Relaxed structures: Im-3m Fe(100) on Fm-3m LaSe(100)

9 cells of Fe(100) on 4 of LaSe(100), with [010] along [011]; the film is strained by +0.4% and +0.4% in the plane and −0.5% along its normal. The learned potential PET-MAD placed the film on the substrate, for up to three pairs of terminations. DFT then relaxed up to 6 Å on each side of the interface, with the rest of the substrate held and the rest of the film rigid, and the same atoms of each slab alone.

The interface (Fe81La16Se16), relaxed in r2SCAN+rVV10:
113
Lattice="8.6033 0 0 0 8.6033 0 0 0 36" pbc="T T F"
Se 4.301 0.008 6.565
Se 8.602 0.008 6.565
Se 4.301 4.31 6.565
Se 8.602 4.31 6.565
La 2.149 2.159 6.859
La 6.45 2.159 6.859
La 2.149 6.461 6.859
La 6.45 6.461 6.859
La -0.001 0.003 9.716
La 4.301 0.003 9.716
La -0.001 4.304 9.716
La 4.301 4.304 9.716
Se 2.15 2.154 9.76
Se 6.451 2.154 9.76
Se 2.15 6.455 9.76
Se 6.451 6.455 9.76
La 2.15 2.148 12.708
La 6.451 2.163 12.732
La 2.15 6.45 12.703
La 6.451 6.435 12.733
Se 0.002 4.299 12.815
Se 4.298 4.299 12.815
Se 4.309 8.601 12.851
Se 8.594 8.601 12.851
Se 2.149 2.071 15.698
Se 2.15 6.518 15.682
Se 6.451 2.251 15.818
Se 6.451 6.344 15.819
La 0.117 4.3 15.937
La 4.182 4.3 15.936
La 4.372 8.594 15.965
La 8.53 8.594 15.964
Fe 2.15 2.708 18.175
Fe 2.149 5.928 18.159
Fe 5.159 2.59 18.27
Fe 7.748 2.589 18.271
Fe 5.162 6.034 18.262
Fe 7.745 6.034 18.262
Fe 2.149 0.039 18.381
Fe 4.891 0.007 18.546
Fe 8.021 0.007 18.546
Fe 0.686 4.317 19.472
Fe 3.617 4.317 19.471
Fe 6.453 4.313 19.575
Fe 6.454 1.408 19.849
Fe 0.739 1.487 19.774
Fe 3.564 1.487 19.773
Fe 0.746 7.145 19.771
Fe 3.558 7.145 19.769
Fe 6.454 7.216 19.845
Fe 5.008 2.925 21.105
Fe 7.898 2.926 21.106
Fe 2.152 2.963 21.083
Fe 2.152 5.669 21.085
Fe 5.006 5.705 21.101
Fe 7.9 5.705 21.102
Fe 2.152 0.014 21.186
Fe 4.978 0.009 21.231
Fe 7.929 0.009 21.232
Fe 0.729 1.482 22.575
Fe 3.574 1.482 22.574
Fe 6.453 1.468 22.581
Fe 0.714 4.316 22.553
Fe 3.589 4.316 22.553
Fe 6.453 4.316 22.552
Fe 0.73 7.146 22.575
Fe 3.573 7.146 22.575
Fe 6.453 7.156 22.581
Fe 2.151 0.012 23.983
Fe 5.019 0.012 23.983
Fe 7.887 0.012 23.983
Fe 2.151 2.88 23.983
Fe 5.019 2.88 23.983
Fe 7.887 2.88 23.983
Fe 2.151 5.748 23.983
Fe 5.019 5.748 23.983
Fe 7.887 5.748 23.983
Fe 0.718 1.446 25.403
Fe 3.585 1.446 25.403
Fe 6.453 1.446 25.403
Fe 0.718 4.314 25.403
Fe 3.585 4.314 25.403
Fe 6.453 4.314 25.403
Fe 0.718 7.182 25.403
Fe 3.585 7.182 25.403
Fe 6.453 7.182 25.403
Fe 2.151 0.012 26.824
Fe 5.019 0.012 26.824
Fe 7.887 0.012 26.824
Fe 2.151 2.88 26.824
Fe 5.019 2.88 26.824
Fe 7.887 2.88 26.824
Fe 2.151 5.748 26.824
Fe 5.019 5.748 26.824
Fe 7.887 5.748 26.824
Fe 0.718 1.446 28.244
Fe 3.585 1.446 28.244
Fe 6.453 1.446 28.244
Fe 0.718 4.314 28.244
Fe 3.585 4.314 28.244
Fe 6.453 4.314 28.244
Fe 0.718 7.182 28.244
Fe 3.585 7.182 28.244
Fe 6.453 7.182 28.244
Fe 2.151 0.012 29.664
Fe 5.019 0.012 29.664
Fe 7.887 0.012 29.664
Fe 2.151 2.88 29.664
Fe 5.019 2.88 29.664
Fe 7.887 2.88 29.664
Fe 2.151 5.748 29.664
Fe 5.019 5.748 29.664
Fe 7.887 5.748 29.664

The strained slab of Im-3m Fe(100) alone (Fe81), relaxed in r2SCAN+rVV10:
81
Lattice="8.6033 0 0 0 8.6033 0 0 0 25.6" pbc="T T F"
Fe 2.161 0.009 7.151
Fe 5.029 0.009 7.151
Fe 7.896 0.009 7.151
Fe 2.161 2.877 7.151
Fe 5.029 2.877 7.151
Fe 7.896 2.877 7.151
Fe 2.161 5.744 7.151
Fe 5.029 5.744 7.151
Fe 7.896 5.744 7.151
Fe 0.727 1.443 8.503
Fe 3.595 1.443 8.503
Fe 6.462 1.443 8.503
Fe 0.727 4.311 8.503
Fe 3.595 4.311 8.503
Fe 6.462 4.311 8.503
Fe 0.727 7.179 8.503
Fe 3.595 7.179 8.503
Fe 6.462 7.179 8.503
Fe 2.161 0.009 9.95
Fe 5.029 0.009 9.95
Fe 7.896 0.009 9.95
Fe 2.161 2.877 9.95
Fe 5.029 2.877 9.95
Fe 7.896 2.877 9.95
Fe 2.161 5.745 9.95
Fe 5.029 5.745 9.95
Fe 7.896 5.745 9.95
Fe 0.727 1.443 11.38
Fe 3.595 1.443 11.38
Fe 6.463 1.443 11.38
Fe 0.727 4.311 11.38
Fe 3.595 4.311 11.38
Fe 6.463 4.311 11.38
Fe 0.727 7.178 11.38
Fe 3.595 7.178 11.38
Fe 6.463 7.178 11.38
Fe 2.161 0.009 12.8
Fe 5.029 0.009 12.8
Fe 7.896 0.009 12.8
Fe 2.161 2.877 12.8
Fe 5.029 2.877 12.8
Fe 7.896 2.877 12.8
Fe 2.161 5.745 12.8
Fe 5.029 5.745 12.8
Fe 7.896 5.745 12.8
Fe 0.727 1.443 14.22
Fe 3.595 1.443 14.22
Fe 6.462 1.443 14.22
Fe 0.727 4.311 14.22
Fe 3.595 4.311 14.22
Fe 6.462 4.311 14.22
Fe 0.727 7.179 14.22
Fe 3.595 7.179 14.22
Fe 6.462 7.179 14.22
Fe 2.161 0.009 15.641
Fe 5.029 0.009 15.641
Fe 7.896 0.009 15.641
Fe 2.161 2.877 15.641
Fe 5.029 2.877 15.641
Fe 7.896 2.877 15.641
Fe 2.161 5.745 15.641
Fe 5.029 5.745 15.641
Fe 7.896 5.745 15.641
Fe 0.727 1.443 17.061
Fe 3.595 1.443 17.061
Fe 6.462 1.443 17.061
Fe 0.727 4.311 17.061
Fe 3.595 4.311 17.061
Fe 6.462 4.311 17.061
Fe 0.727 7.179 17.061
Fe 3.595 7.179 17.061
Fe 6.462 7.179 17.061
Fe 2.161 0.009 18.482
Fe 5.029 0.009 18.482
Fe 7.896 0.009 18.482
Fe 2.161 2.877 18.482
Fe 5.029 2.877 18.482
Fe 7.896 2.877 18.482
Fe 2.161 5.745 18.482
Fe 5.029 5.745 18.482
Fe 7.896 5.745 18.482
